Relaxed structures from a DFT study of gaseous TaClBr2; name: dibromochlorotantalum

They can include metastable forms and fragments. An ion may have rearranged or come apart. Learned potentials proposed many of the starting structures.

The neutral form of TaClBr2 (2 Br, 1 Cl and 1 Ta atoms, triplet), relaxed in ωB97X-D3(BJ):
4
pbc="F F F"
Ta -0.029 0.066 -0.104
Cl -0.471 1.208 -2.01
Br -1.588 -0.246 1.734
Br 2.088 -1.028 0.38

The cation of TaClBr2 (2 Br, 1 Cl and 1 Ta atoms, charge +1, doublet), relaxed in ωB97X-D3(BJ):
4
pbc="F F F"
Ta -0.01 0.013 -0.034
Cl -0.403 1.205 -1.846
Br -1.657 -0.198 1.616
Br 2.069 -1.02 0.263

The anion of TaClBr2 (2 Br, 1 Cl and 1 Ta atoms, charge -1, quartet), relaxed in ωB97X-D3(BJ):
4
pbc="F F F"
Ta -0.007 0.005 -0.02
Cl -0.426 1.297 -1.972
Br -1.814 -0.201 1.734
Br 2.247 -1.101 0.258
